Relaxed structures: amorphous SiO2/HfO2 with an oxide layer of 75% Ra and 25% Zr

Each slab has the added oxide between SiO2 below and HfO2 above. Learned potentials melted, quenched and relaxed it. DFT then relaxed only its middle, for up to 12 steps.

A slab (Hf24O106Ra6Si24Zr2), relaxed in r2SCAN:
162
Lattice="10.5 0 0 0 10.5 0 0 0 30" pbc="T T F"
O 10.183 8.895 5.257
O 0.717 1.18 5.48
O 9.416 6.224 5.528
O 10.373 3.712 5.606
O 7.665 4.291 5.878
O 4.187 0.811 5.975
O 5.076 3.48 6.02
Si 9.2 7.764 6.023
Si 0.645 10.102 5.952
O 7.568 8.087 6.077
O 2.205 9.547 6.108
O 2.51 2.918 6.157
Si 9.216 4.729 6.182
Si 0.905 2.618 6.283
O 4.89 8.663 6.43
Si 3.995 2.358 6.549
Si 6.223 4.49 6.626
O 5.842 6.102 6.587
Si 3.746 9.859 6.649
Si 6.169 7.696 6.886
O 10.27 10.38 7.285
O 9.73 7.758 7.558
O 9.373 4.705 7.812
O 0.59 2.769 7.903
O 4.166 2.169 8.169
O 6.368 3.982 8.153
Si 9.988 9.17 8.299
O 3.679 10.112 8.269
O 6.127 0.39 8.45
O 6.428 7.874 8.509
Si 10.389 3.931 8.825
Si 4.596 0.791 8.931
O 0.977 9.071 8.919
O 8.571 9.499 8.976
Si 7.431 0.104 9.445
O 3.973 4.475 9.386
O 2.53 6.872 9.393
Si 5.616 4.354 9.53
O 1.178 4.708 9.47
O 8.175 1.522 9.552
Si 2.647 5.32 9.899
Si 6.902 7.122 9.916
O 5.999 5.81 10.03
Si 1.599 8.056 10.039
O 9.465 3.505 10.065
O 8.469 6.715 10.139
O 4.137 1.114 10.449
O 6.498 3.365 10.539
Si 8.043 2.758 10.576
O 0.378 7.426 10.902
O 1.639 2.371 11.046
O 2.521 8.997 10.953
O 6.867 10.363 10.951
O 6.441 7.916 11.225
Si 9.521 6.668 11.425
Si 3.073 1.791 11.521
O 2.847 5.38 11.495
O 9.863 5.201 11.983
Si 6.307 9.287 12.047
O 8.479 2.641 12.102
Zr 0.138 3.292 12.129
O 3.869 3.018 12.278
Si 3.136 9.504 12.341
O 4.728 9.39 12.361
O 2.801 0.579 12.587
O 8.833 7.546 12.601
Si 3.142 4.435 12.797
O 1.652 4.04 13.322
O 2.575 8.601 13.55
O 6.948 9.394 13.505
O 0.046 1.908 13.55
Ra 6.686 3.843 13.856
O 4.057 5.095 13.919
Si 8.818 7.417 14.256
O 10.312 6.768 14.543
Zr 0.89 8.536 14.702
O 6.202 1.335 14.865
O 7.532 6.694 14.877
O 9.194 8.935 14.867
Si 0.165 1.383 15.049
Hf 7.55 0.003 15.117
O 1.032 0.035 15.203
Ra 4.63 7.897 15.435
O 9.141 1.156 15.661
Ra 1.727 5.162 15.801
Ra 3.809 1.731 16.07
O 0.663 2.469 16.146
O 1.79 7.905 16.206
O 7.78 3.544 16.277
O 7.128 9.878 16.939
O 4.016 9.787 17.141
Hf 9.274 2.857 17.162
O 3.851 4.211 17.219
O 10.256 4.609 17.298
Ra 7.352 5.759 17.564
Ra 0.269 9.711 17.961
O 8.918 1.285 18.559
O 5.07 6.628 18.644
Hf 7.186 0.036 18.819
O 2.264 0.83 18.806
O 5.411 1.252 18.764
O 9.392 6.691 18.842
Hf 3.984 4.9 18.992
O 1.963 5.817 19.002
Hf 3.971 10.189 19.008
O 8.787 3.774 19.208
Hf 0.02 5.034 19.201
O 5.784 4.074 19.596
O 8.485 9.29 19.595
O 5.813 9.307 19.681
O 3.396 8.55 20.02
O 0.554 3.279 20.12
O 3.433 3.306 20.184
O 0.529 8.537 20.274
Hf 9.189 2.195 20.412
Hf 5.347 2.398 20.443
Hf 5.387 7.483 20.405
Hf 2.001 1.906 20.459
Hf 1.986 7.245 20.513
Hf 9.148 7.699 20.504
O 7.269 1.355 20.763
O 7.239 6.744 20.836
O 0.198 0.932 20.974
O 3.82 0.89 20.981
O 0.188 6.094 21.031
O 3.821 6.167 20.991
O 2.004 2.182 22.609
O 5.503 2.179 22.609
O 9.01 2.184 22.611
O 2.002 7.431 22.607
O 5.507 7.428 22.605
O 9.014 7.434 22.608
O 2 4.904 22.806
O 5.503 4.902 22.802
O 9.004 4.905 22.802
O 2.005 10.155 22.808
O 5.504 10.152 22.803
O 9.006 10.155 22.807
Hf 0.255 0.77 23.095
Hf 3.753 0.768 23.094
Hf 7.253 0.766 23.094
Hf 0.253 6.021 23.091
Hf 3.751 6.016 23.087
Hf 7.252 6.017 23.09
Hf 2 3.431 24.194
Hf 5.5 3.43 24.194
Hf 9.003 3.433 24.194
Hf 2.004 8.68 24.194
Hf 5.504 8.678 24.192
Hf 9.007 8.682 24.196
O 0.254 2.14 24.567
O 3.752 2.135 24.567
O 7.249 2.135 24.565
O 0.25 4.582 24.621
O 3.752 4.576 24.615
O 7.252 4.577 24.617
O 0.254 7.388 24.568
O 3.755 7.383 24.561
O 7.255 7.385 24.561
O 0.256 9.83 24.624
O 3.756 9.825 24.619
O 7.252 9.826 24.62

A slab (Hf24O106Ra6Si24Zr2), relaxed in r2SCAN:
162
Lattice="10.5 0 0 0 10.5 0 0 0 30" pbc="T T F"
O 1.71 0.561 5.373
O 2.025 3.406 5.5
O 8.828 3.955 5.811
O 2.77 6.049 5.762
O 9.518 6.581 5.752
O 10.242 9.147 5.846
O 4.935 7.755 5.875
O 2.35 8.626 5.88
Si 1.447 2 6.093
O 10.325 1.927 6.216
Si 1.227 9.735 6.216
O 7.623 1.511 6.321
Si 3.375 7.465 6.331
O 7.717 8.217 6.427
Si 2.111 4.739 6.476
Si 9.323 7.994 6.535
Si 8.882 2.516 6.588
Si 9.522 5.212 6.595
Si 6.15 8.318 6.847
O 5.924 9.937 6.939
O 0.576 4.932 6.974
Si 6.875 0.625 7.487
O 2.175 1.933 7.551
O 3.033 4.495 7.772
O 1.116 10.161 7.805
O 8.635 5.38 7.962
O 3.365 7.484 7.956
O 9.944 7.774 8.041
O 8.842 2.826 8.186
O 5.944 7.46 8.227
O 8.086 10.448 8.332
O 5.98 1.523 8.479
Si 1.67 0.915 8.703
Si 8.258 4.146 8.938
Si 4.543 7.228 9.045
O 6.67 3.954 9.161
Si 3.369 4.42 9.349
O 0.544 1.788 9.439
Si 5.775 2.668 9.589
O 4.25 3.092 9.58
O 4.305 5.709 9.582
Si 10.189 8.032 9.615
O 2.818 0.429 9.673
Si 8.368 10.476 9.945
O 1.248 8.108 10.107
O 9.571 9.451 10.113
O 9.206 3.954 10.248
Si 10.018 2.535 10.414
O 2.162 4.233 10.43
O 9.457 6.907 10.522
O 4.607 8.016 10.464
O 8.864 1.391 10.623
O 7.025 10.145 10.784
O 6.133 2.098 11.075
Si 2.996 0.518 11.276
O 4.501 0.06 11.532
Si 6.018 0.554 11.695
Si 1.562 8.406 11.698
O 2.803 2.009 11.83
O 0.358 2.829 11.778
Si 1.919 3.416 11.869
O 1.956 9.975 11.942
Si 4.411 7.488 12.03
Si 9.465 7.083 12.161
O 2.785 7.492 12.223
O 5.154 6.098 12.417
O 0.187 8.14 12.502
O 8.037 7.512 12.72
O 9.92 5.694 12.85
O 2.33 4.137 13.193
O 5.111 8.429 13.184
O 6.346 0.623 13.252
Ra 8.692 2.055 13.458
O 7.648 4.783 13.898
Zr 6.526 6.723 13.879
Ra 4.641 3.523 14.082
Si 9.221 5.214 14.245
Zr 5.266 9.844 14.826
O 10.095 4.071 14.915
O 4.008 0.92 15.297
O 9.001 6.428 15.326
O 5.411 5.866 15.37
O 6.669 8.143 15.397
O 8.829 1.811 15.85
O 6.383 0.462 16.044
O 9.261 9.418 16.063
O 4.3 8.864 16.328
Ra 0.943 2.08 16.64
Ra 1.157 5.791 16.758
Hf 8.428 7.781 16.771
Ra 7.685 4.013 16.858
Hf 5.227 7.203 16.943
Hf 8.258 0.329 16.981
O 4.83 3.161 17.054
Hf 4.754 1.228 17.181
O 3.81 6.02 17.724
O 6.982 6.46 17.765
O 7.393 9.171 17.91
O 10.117 4.102 17.953
O 9.763 7.036 18.055
O 9.775 0.865 18.181
O 3.141 0.811 18.287
O 6.458 1.086 18.547
O 2.536 3.496 18.69
Hf 4.29 4.322 18.815
O 5.372 7.9 19.121
O 6.414 4.154 19.186
Hf 6.538 9.498 19.735
O 10.343 9.085 19.786
Hf 10.058 4.05 19.868
Hf 6.559 6.248 19.874
Ra 2.846 8.359 19.863
Hf 2.711 1.821 19.989
Hf 10.025 0.651 20.076
O 0.735 2.448 20.071
O 8.545 2.696 20.074
Hf 9.708 7.306 20.07
Hf 6.605 2.292 20.174
O 4.555 2.695 20.164
O 0.723 5.724 20.318
O 7.768 7.927 20.258
O 8.42 5.461 20.487
O 4.721 5.569 20.48
O 4.879 10.398 20.549
O 1.502 0.202 20.598
O 8.036 0.197 20.577
O 2.957 1.533 22.187
O 6.457 1.54 22.192
O 9.951 1.537 22.181
O 2.966 6.782 22.183
O 6.472 6.788 22.186
O 9.956 6.783 22.177
O 2.962 4.254 22.383
O 6.461 4.261 22.389
O 9.961 4.255 22.379
O 2.964 9.506 22.375
O 6.462 9.51 22.382
O 9.959 9.509 22.371
Hf 1.21 0.122 22.66
Hf 4.712 0.125 22.673
Hf 8.21 0.129 22.666
Hf 1.211 5.368 22.664
Hf 4.712 5.373 22.672
Hf 8.214 5.376 22.668
Hf 2.958 2.784 23.775
Hf 6.459 2.79 23.779
Hf 9.957 2.784 23.771
Hf 2.963 8.036 23.765
Hf 6.467 8.038 23.771
Hf 9.962 8.037 23.761
O 1.202 1.488 24.136
O 4.705 1.491 24.149
O 8.21 1.495 24.144
O 1.212 6.74 24.131
O 4.717 6.741 24.141
O 8.222 6.744 24.143
O 1.209 3.931 24.198
O 4.706 3.934 24.203
O 8.211 3.939 24.2
O 1.213 9.182 24.186
O 4.712 9.182 24.195
O 8.215 9.188 24.193

A slab (Hf24O106Ra6Si24Zr2), relaxed in r2SCAN:
162
Lattice="10.5 0 0 0 10.5 0 0 0 30" pbc="T T F"
O 8.546 9.016 5.232
O 9.991 1.163 5.429
O 8.214 6.169 5.462
O 1.482 3.083 5.858
O 9.409 3.753 5.875
Si 7.879 7.685 5.996
Si 9.007 10.452 5.984
O 6.736 4.058 6.058
O 2.165 5.665 6.141
O 7.59 0.715 6.201
Si 10.462 2.546 6.218
O 6.249 7.796 6.151
Si 8.198 4.75 6.305
O 3.49 7.952 6.445
O 4.088 3.887 6.478
Si 2.477 4.132 6.626
O 5.176 10.099 6.667
Si 4.969 8.501 6.889
Si 2.273 7.023 7.039
Si 5.566 3.624 7.107
O 0.841 7.789 7.089
Si 6.334 0.602 7.219
O 9.816 9.944 7.309
O 5.664 2.043 7.419
O 8.616 7.689 7.434
O 10.492 2.224 7.801
Si 10.016 8.405 7.81
O 8.33 4.993 7.922
O 2.137 4.033 8.211
O 5.89 4.426 8.505
O 4.992 8.235 8.478
O 6.987 0.029 8.584
O 2.608 6.528 8.564
O 1.288 0.364 9.219
Si 0.119 1.46 9.195
Si 7.31 4.896 9.186
O 0.212 8.544 9.289
Si 2.104 3.436 9.704
O 9.231 0.896 9.789
O 7.181 6.396 9.826
O 3.045 9.078 9.878
Si 7.899 10.444 9.925
Si 4.434 8.204 9.983
Si 1.424 9.432 9.983
O 3.281 2.381 10.053
O 0.671 2.719 10.116
O 8.208 8.863 10.06
Si 2.55 6.282 10.184
O 7.548 3.894 10.449
O 2.245 4.758 10.602
O 4.056 6.73 10.584
Si 7.227 7.754 10.743
O 5.764 8.508 10.867
O 1.543 7.119 11.111
O 7.237 0.432 11.286
O 4.972 3.705 11.448
Si 3.941 2.435 11.554
O 1.104 9.578 11.561
Si 6.539 3.843 11.771
O 4.85 1.164 11.953
O 7.781 7.437 12.212
Si 1.54 8.195 12.395
Si 6.375 1.008 12.546
O 7.026 2.566 12.638
O 2.732 2.657 12.572
O 6.635 5.189 12.617
Ra 9.997 2.851 12.703
O 9.208 5.375 13.227
Si 7.82 6.169 13.249
O 2.924 8.333 13.168
O 0.375 7.807 13.415
O 1.291 4.392 13.828
O 6.547 0.325 13.935
Ra 4.294 6.194 14.132
Si 2.298 3.121 14.15
O 1.434 1.887 14.713
Zr 0.29 6.09 14.659
O 7.243 6.578 14.682
O 3.632 3.635 14.886
O 1.998 6.586 15.479
Ra 1.709 9.119 15.641
O 9.777 7.6 15.784
Ra 8.348 10.113 15.768
O 9.81 4.901 16.074
Ra 4.775 1.965 16.53
Zr 8.2 6.66 16.604
O 7.671 1.915 16.787
O 7.105 8.301 16.944
O 7.384 4.818 17.107
Hf 8.887 3.398 17.153
Ra 1.746 5.119 17.9
O 0.082 2.793 18.203
O 3.031 2.818 18.534
O 0.319 7.241 18.614
O 5.675 10.417 18.602
O 5.696 3.25 18.713
O 8.237 6.722 18.728
O 3.053 7.284 18.666
O 0.405 10.259 18.653
O 2.896 10.335 18.669
O 5.725 6.736 18.802
O 8.171 10.315 18.759
O 8.193 3.322 19.027
Hf 6.835 8.571 19.01
Hf 1.586 1.467 19.083
Hf 6.911 1.512 19.191
Hf 6.827 5.051 19.204
Hf 1.608 8.614 19.268
O 0.135 5.008 20.16
Hf 4.218 6.785 20.245
Hf 4.283 10.326 20.249
Hf 4.182 3.316 20.252
Hf 9.633 6.806 20.25
Hf 9.519 10.269 20.294
Hf 9.672 3.342 20.406
O 5.379 8.612 20.429
O 5.411 1.537 20.556
O 0.203 1.567 20.556
O 2.953 5.027 20.62
O 5.396 4.985 20.577
O 2.847 1.528 20.74
O 8.145 8.538 20.653
O 0.191 8.601 20.734
O 8.156 1.476 20.771
O 8.158 5.111 20.785
O 2.906 8.62 20.82
O 4.045 3.305 22.409
O 9.296 3.306 22.416
O 4.048 6.803 22.408
O 9.298 6.802 22.415
O 4.047 10.301 22.407
O 9.299 10.303 22.416
O 1.518 3.307 22.604
O 6.77 3.309 22.607
O 1.52 6.807 22.606
O 6.772 6.809 22.609
O 1.519 10.308 22.607
O 6.771 10.31 22.607
Hf 2.633 1.559 22.892
Hf 7.885 1.559 22.899
Hf 2.634 5.057 22.892
Hf 7.886 5.058 22.901
Hf 2.635 8.557 22.893
Hf 7.887 8.559 22.9
Hf 0.051 3.307 23.998
Hf 5.298 3.307 23.993
Hf 0.051 6.807 23.998
Hf 5.298 6.807 23.994
Hf 0.051 10.307 23.999
Hf 5.298 10.307 23.993
O 1.196 1.558 24.42
O 4.003 1.556 24.363
O 6.444 1.558 24.421
O 9.255 1.559 24.372
O 1.198 5.056 24.419
O 4.005 5.059 24.364
O 6.445 5.057 24.421
O 9.256 5.059 24.374
O 1.197 8.559 24.419
O 4.005 8.555 24.365
O 6.445 8.56 24.42
O 9.257 8.555 24.373

A slab (Hf24O106Ra6Si24Zr2), relaxed in r2SCAN:
162
Lattice="10.5 0 0 0 10.5 0 0 0 30" pbc="T T F"
O 1.194 2.421 5.163
O 9.444 0.815 5.522
O 1.853 4.984 5.545
O 3.773 2.955 5.588
O 1.628 7.661 5.641
O 5.391 8.342 5.797
O 7.312 9.922 5.822
O 5.031 0.62 5.937
Si 2.246 3.444 5.881
O 3.962 6.274 5.867
O 1.341 10.381 5.942
Si 0.433 1.247 5.985
O 9.752 8.802 6.111
Si 2.404 6.354 6.236
O 6.418 5.698 6.368
Si 0.856 8.887 6.379
Si 5.823 9.786 6.41
Si 8.786 10.09 6.374
Si 4.861 2.137 6.495
O 6.269 3.005 6.507
Si 5.295 6.881 6.51
Si 6.443 4.4 7.36
O 0.125 1.775 7.488
O 2.088 3.343 7.479
O 2.34 6.485 7.865
O 4.353 1.982 8.046
O 1.108 8.76 7.977
O 5.719 9.681 8.039
O 8.699 10.322 7.99
O 5.27 7.155 8.112
O 5.158 4.375 8.355
O 7.704 4.504 8.391
Si 0.986 2.712 8.468
Si 1.553 7.498 8.878
Si 5.941 8.342 8.968
O 0.121 3.906 9.115
Si 4.844 3.003 9.191
O 7.528 8.263 9.238
Si 8.367 9.669 9.447
Si 8.945 4.006 9.45
O 1.535 1.725 9.591
O 0.58 6.633 9.819
O 2.608 8.292 9.855
O 8.658 2.505 9.983
O 6.114 2.565 10.073
O 7.419 0.233 10.204
O 3.677 3.053 10.322
O 5.132 8.664 10.322
O 9.584 9.247 10.448
O 3.467 0.337 10.56
O 8.711 5.064 10.642
Si 2.708 1.755 10.666
Si 7.407 1.761 10.735
Si 3.631 9.191 10.716
Si 0.663 6.247 11.405
O 0.76 4.643 11.681
O 9.645 6.979 11.931
Si 9.539 8.773 12.035
O 2.074 2.199 12.091
Si 8.386 5.764 12.085
O 6.901 6.292 12.221
O 1.756 6.969 12.245
O 7.286 1.894 12.305
O 3.579 8.988 12.287
Si 1.469 3.589 12.73
Ra 5.749 3.927 12.815
O 8.229 9.178 12.814
O 0.352 9.348 12.791
O 2.792 4.389 13.314
O 8.709 4.754 13.29
Zr 2.072 8.499 13.617
Ra 5.808 8.391 13.699
O 0.439 3.165 13.874
O 3.187 6.857 14.523
Ra 9.459 0.503 14.629
Si 2.885 5.274 14.72
O 9.966 6.618 14.688
O 3.345 9.576 14.808
Hf 9.943 4.66 14.951
O 4.361 4.639 15.248
O 1.244 8.52 15.485
O 1.57 4.931 15.591
O 8.741 3.329 15.91
Hf 10.31 7.519 16.427
O 5.152 8.689 16.428
O 8.932 8.863 16.446
Hf 3.231 8.253 16.481
Ra 4.249 1.008 16.791
Si 4.68 5.012 16.845
O 9.645 5.574 17.08
O 3.77 6.305 17.125
O 6.225 5.196 17.333
O 4.214 3.751 17.742
Hf 8.498 4.021 17.785
O 2.674 9.748 17.752
O 1.356 7.48 17.948
Ra 7.009 7.925 18.023
Ra 1.675 4.838 18.489
O 6.985 2.767 18.562
O 9.922 3.083 18.746
O 5.482 0.013 18.84
Hf 5.722 4.277 19.41
O 7.754 5.271 19.361
Hf 1.808 8.843 19.361
O 10.381 9.359 19.513
O 3.871 8.072 19.608
Hf 6.667 1.231 19.869
O 4.856 2.531 20.001
O 4 5.208 20.052
O 7.178 9.637 20.299
O 1.833 2.724 20.431
O 8.585 1.202 20.462
Hf 5.013 9.448 20.59
O 3.142 10.476 20.553
Zr 10.254 2.407 20.661
O 1.801 7.499 21.038
Hf 9.125 9.621 20.95
Hf 3.421 1.829 21.128
Hf 3.644 6.731 21.132
O 8.71 7.513 21.071
O 9.935 4.315 21.291
Hf 8.291 5.616 21.273
O 6.435 4.414 21.376
O 0.292 0.616 21.527
O 5.519 0.738 21.519
O 5.469 7.645 21.495
O 4.349 2.435 23.072
O 9.599 2.437 23.071
O 4.348 5.938 23.071
O 9.598 5.939 23.07
O 4.348 9.436 23.07
O 9.598 9.439 23.069
O 1.627 2.429 23.267
O 6.877 2.431 23.268
O 1.627 5.928 23.266
O 6.877 5.929 23.269
O 1.627 9.43 23.267
O 6.876 9.43 23.266
Hf 0.513 0.68 23.555
Hf 5.763 0.679 23.554
Hf 0.514 4.179 23.555
Hf 5.764 4.181 23.556
Hf 0.514 7.68 23.553
Hf 5.764 7.68 23.555
Hf 3.099 2.429 24.657
Hf 8.35 2.43 24.657
Hf 3.099 5.929 24.656
Hf 8.35 5.93 24.655
Hf 3.1 9.428 24.655
Hf 8.35 9.43 24.655
O 4.395 0.681 25.027
O 9.645 0.684 25.029
O 4.394 4.184 25.028
O 9.645 4.185 25.025
O 4.395 7.684 25.028
O 9.645 7.685 25.026
O 1.954 0.679 25.081
O 7.205 0.68 25.079
O 1.954 4.178 25.081
O 7.204 4.179 25.084
O 1.954 7.678 25.079
O 7.205 7.679 25.08

A slab (Hf24O106Ra6Si24Zr2), relaxed in r2SCAN:
162
Lattice="10.5 0 0 0 10.5 0 0 0 30" pbc="T T F"
O 4.05 3.231 5.37
O 6.595 4.036 5.443
O 1.349 4.02 5.622
O 7.47 6.649 5.633
O 6.12 1.372 5.78
O 5.039 7.69 5.788
O 3.249 5.728 5.853
Si 5.555 2.891 5.955
O 9.084 4.483 6.041
O 6.96 9.418 5.99
Si 2.902 4.169 6.103
Si 7.578 5.099 6.207
Si 6.583 7.89 6.269
O 8.576 0.774 6.461
Si 0.034 3.964 6.607
Si 3.808 7.034 6.617
Si 7.029 0.372 6.716
O 2.605 8.134 6.727
O 0.008 2.388 6.995
O 0.534 10.145 6.959
Si 9.966 0.881 7.271
O 5.448 2.96 7.561
Si 1.488 8.949 7.612
O 2.979 3.756 7.694
O 6.995 5.216 7.742
O 0.316 5.029 7.798
O 6.71 7.757 7.894
O 4.504 6.445 7.991
O 0.514 7.755 8.168
O 6.599 0.377 8.34
Si 4.164 3.02 8.518
Si 6.077 6.374 8.461
O 2.411 9.719 8.698
O 9.461 0.794 8.801
Si 0.559 6.25 8.809
O 3.743 1.508 8.926
Si 7.893 0.675 9.404
Si 3.119 0.229 9.723
O 9.674 6.102 9.669
O 1.864 6.15 9.849
O 4.485 3.819 9.888
O 6.015 6.071 10.021
O 7.755 2.082 10.18
O 4.428 10.003 10.288
O 7.744 9.976 10.476
Si 5.363 4.82 10.843
O 2.039 0.558 10.956
Si 9.656 6.605 11.178
O 6.693 4.081 11.403
Si 2.039 6.914 11.363
O 0.493 7.522 11.401
O 3.067 8.169 11.45
O 8.522 7.702 11.508
O 10.087 10.043 11.453
Si 7.35 2.64 11.644
Si 8.636 9.335 11.636
Si 4.416 9.132 11.659
O 5.722 8.35 11.979
Si 0.923 0.19 12.144
O 4.535 5.254 12.104
O 6.305 1.544 12.22
O 9.562 5.389 12.227
O 8.59 2.942 12.641
Ra 2.501 3.475 12.633
O 2.045 6.049 12.701
O 4.248 10.338 12.806
O 0.613 1.559 12.967
O 8.216 9.45 13.204
Si 5.274 0.982 13.351
Si 9.217 4.254 13.427
O 1.23 9.811 13.49
Ra 6.228 6.623 13.57
O 4.51 2.159 14.097
Ra 0.159 7.425 14.139
O 0.036 3.943 14.295
O 8.146 4.996 14.388
O 6.281 0.241 14.468
Si 7.782 10.123 14.614
Zr 0.45 0.781 14.931
O 8.881 0.706 15.031
O 7.626 8.902 15.717
O 2.026 1.597 15.985
O 0.44 9.53 15.992
O 0.552 6.679 16.582
Ra 5.242 1.518 16.662
Ra 9.331 4.533 16.766
Ra 2.858 5.514 17.045
O 10.204 1.859 17.21
O 5.055 8.576 17.346
Hf 0.297 8.435 17.572
Zr 7.045 8.593 17.648
Hf 1.662 1.84 17.882
O 8.974 7.627 18.023
O 7.216 2.706 18.143
O 3.514 2.928 18.14
O 2.071 7.753 18.309
O 1.171 3.766 18.488
O 7.216 10.434 18.491
O 1.972 10.376 18.606
Hf 8.933 1.395 18.709
O 6.802 6.88 18.78
O 9.87 10.087 18.774
Hf 3.781 8.976 18.894
O 4.576 0.289 18.992
O 9.127 3.516 19.465
O 3.892 6.832 19.478
O 0.146 1.622 19.964
Hf 7.1 3.467 19.977
O 5.38 4.683 19.952
Hf 8.915 7.057 19.997
Hf 3.87 3.254 20.084
O 0.093 5.731 20.067
O 0.184 8.213 20.125
Hf 6.112 0.174 20.243
Hf 1.838 6.902 20.18
Hf 0.802 10.21 20.244
Hf 0.44 3.695 20.309
O 5.331 8.767 20.295
O 5.495 2.144 20.438
Hf 5.684 6.704 20.375
O 7.847 1.535 20.628
O 2.503 1.931 20.699
O 2.489 4.934 20.682
O 7.734 5.423 20.713
O 7.879 8.57 20.724
O 2.517 8.828 20.721
O 4.11 3.456 22.31
O 9.36 3.457 22.305
O 4.108 6.954 22.304
O 9.357 6.955 22.298
O 4.113 10.46 22.309
O 9.361 10.46 22.303
O 1.58 3.457 22.504
O 6.829 3.454 22.503
O 1.576 6.957 22.493
O 6.828 6.956 22.492
O 1.583 10.459 22.503
O 6.83 10.455 22.5
Hf 2.697 1.708 22.794
Hf 7.945 1.706 22.787
Hf 2.694 5.208 22.788
Hf 7.944 5.206 22.782
Hf 2.694 8.706 22.785
Hf 7.944 8.705 22.78
Hf 0.105 3.457 23.893
Hf 5.357 3.455 23.895
Hf 0.105 6.956 23.885
Hf 5.357 6.954 23.888
Hf 0.107 10.455 23.891
Hf 5.358 10.453 23.895
O 1.25 1.707 24.318
O 4.059 1.709 24.274
O 6.502 1.703 24.314
O 9.308 1.708 24.265
O 1.249 5.209 24.312
O 4.058 5.209 24.265
O 6.502 5.207 24.309
O 9.306 5.211 24.261
O 1.251 8.703 24.31
O 4.06 8.704 24.26
O 6.503 8.702 24.31
O 9.309 8.707 24.255

A slab (Hf24O106Ra6Si24Zr2), relaxed in r2SCAN:
162
Lattice="10.5 0 0 0 10.5 0 0 0 29" pbc="T T F"
O 5.556 5.339 5.004
O 2.915 6.08 5.031
O 3.831 10.454 5.043
O 4.749 7.971 5.124
O 6.627 9.704 5.147
O 1.243 9.675 5.278
Si 4.431 6.442 5.509
O 9.223 9.119 5.546
O 7.293 3.114 5.556
Si 5.069 9.499 5.583
O 1.045 4.351 5.665
O 0.517 7.113 5.663
Si 2.395 0.167 5.841
O 1.891 1.73 5.896
Si 1.555 5.878 5.92
O 9.864 2.401 5.967
Si 6.113 4.17 6.002
Si 0.204 8.68 6.054
Si 7.862 9.688 6.224
Si 0.844 2.901 6.401
Si 8.362 2.306 6.533
O 4.822 3.277 6.474
O 8.015 0.734 6.712
O 4.457 6.346 7.123
O 5.171 9.845 7.182
O 6.718 4.893 7.341
O 2.683 10.059 7.328
O 7.599 8.615 7.439
O 1.917 5.953 7.501
O 0.293 8.938 7.661
O 8.348 3.036 8.004
O 0.941 3.118 8.014
Si 4.509 2.993 8.054
Si 3.371 5.82 8.186
Si 4.021 10.445 8.164
O 3.85 1.557 8.253
Si 7.117 3.914 8.585
O 3.652 4.265 8.604
O 5.856 2.976 8.934
Si 7.611 8.699 9.033
O 3.511 6.921 9.336
Si 0.125 8.644 9.281
O 7.323 10.275 9.339
O 9.074 8.303 9.596
Si 0.967 3.115 9.671
O 6.675 7.538 9.713
O 4.229 9.913 9.672
O 7.466 4.884 9.817
O 0.876 7.372 10.01
O 0.492 10.03 10.048
O 0.609 4.69 10.155
O 10.234 2.135 10.263
O 2.279 2.613 10.348
Si 6.781 6.156 10.606
Si 7.289 0.507 10.814
O 5.201 5.728 10.918
Si 1.062 6.033 10.941
Si 3.915 6.729 10.872
Si 10.353 0.68 11.017
O 6.877 1.986 11.119
Si 4.625 9.681 11.245
O 8.81 0.231 11.424
O 2.631 5.946 11.486
O 6.235 9.905 11.489
O 4.266 8.119 11.59
Ra 4.297 2.963 11.753
O 7.538 6.233 11.975
O 3.905 0.156 12.271
O 0.659 0.747 12.405
O 0.264 6.077 12.36
Ra 8.536 3.774 12.614
Ra 7.934 8.474 13.115
O 0.03 8.404 13.647
Si 0.143 6.794 13.841
Si 0.913 1.483 13.851
O 0.082 2.845 13.964
O 2.5 1.72 14.11
O 5.309 2.099 14.125
Zr 4.134 0.387 14.355
O 5.811 9.663 14.371
O 9.312 6.097 14.46
O 1.349 6.779 14.946
O 0.403 0.462 15.059
O 2.841 9.383 15.13
O 7.298 4.146 15.284
Zr 0.995 8.972 15.416
O 6.974 7.597 15.69
O 8.849 9.473 15.765
Hf 6.004 2.696 15.861
Ra 1.202 4.203 15.909
Hf 6.855 9.734 16.034
Hf 7.91 5.885 16.09
O 7.669 1.265 16.229
O 4.891 0.658 16.299
O 4.426 3.986 16.366
Ra 4.285 7.234 16.55
Hf 9.532 0.509 16.875
O 9.549 5.725 17.282
O 0.56 9.592 17.373
O 6.507 5.621 17.55
O 0.146 2.168 17.734
O 5.968 9.337 17.815
O 5.75 2.373 17.929
O 2.012 7.294 18.13
Hf 4.648 0.531 18.337
Hf 4.367 3.814 18.35
O 2.308 4.262 18.398
O 8.539 10.32 18.507
O 3.188 9.739 18.724
O 3.276 2.039 18.838
O 4.19 5.857 18.961
Hf 9.589 6.074 19.221
Hf 1.385 9.269 19.18
Ra 7.974 2.414 19.306
Hf 1.343 2.497 19.312
O 8.166 7.473 19.264
Hf 2.287 5.965 19.494
Hf 6.447 5.952 19.504
Hf 7.129 9.229 19.516
O 8.199 4.874 19.649
O 5.88 0.436 19.933
O 0.718 0.624 19.932
O 5.633 4.124 20.008
O 0.454 4.375 19.959
O 0.505 7.515 20.032
O 5.73 7.778 20.053
O 1.761 2.425 21.64
O 7.011 2.425 21.638
O 1.762 5.926 21.642
O 7.012 5.927 21.64
O 1.765 9.42 21.645
O 7.013 9.423 21.641
O 4.484 2.433 21.834
O 9.734 2.424 21.832
O 4.483 5.936 21.836
O 9.735 5.928 21.836
O 4.484 9.431 21.835
O 9.736 9.425 21.835
Hf 0.35 0.676 22.123
Hf 5.6 0.681 22.122
Hf 0.35 4.177 22.123
Hf 5.599 4.184 22.122
Hf 0.354 7.677 22.127
Hf 5.602 7.683 22.124
Hf 3.014 2.432 23.224
Hf 8.262 2.425 23.223
Hf 3.014 5.932 23.228
Hf 8.265 5.926 23.225
Hf 3.017 9.43 23.229
Hf 8.265 9.425 23.225
O 1.719 0.682 23.598
O 4.16 0.683 23.647
O 6.967 0.68 23.597
O 9.409 0.675 23.647
O 1.718 4.182 23.598
O 4.16 4.183 23.648
O 6.968 4.18 23.596
O 9.409 4.174 23.646
O 1.723 7.676 23.603
O 6.972 7.677 23.598
O 4.166 7.684 23.655
O 9.414 7.677 23.653
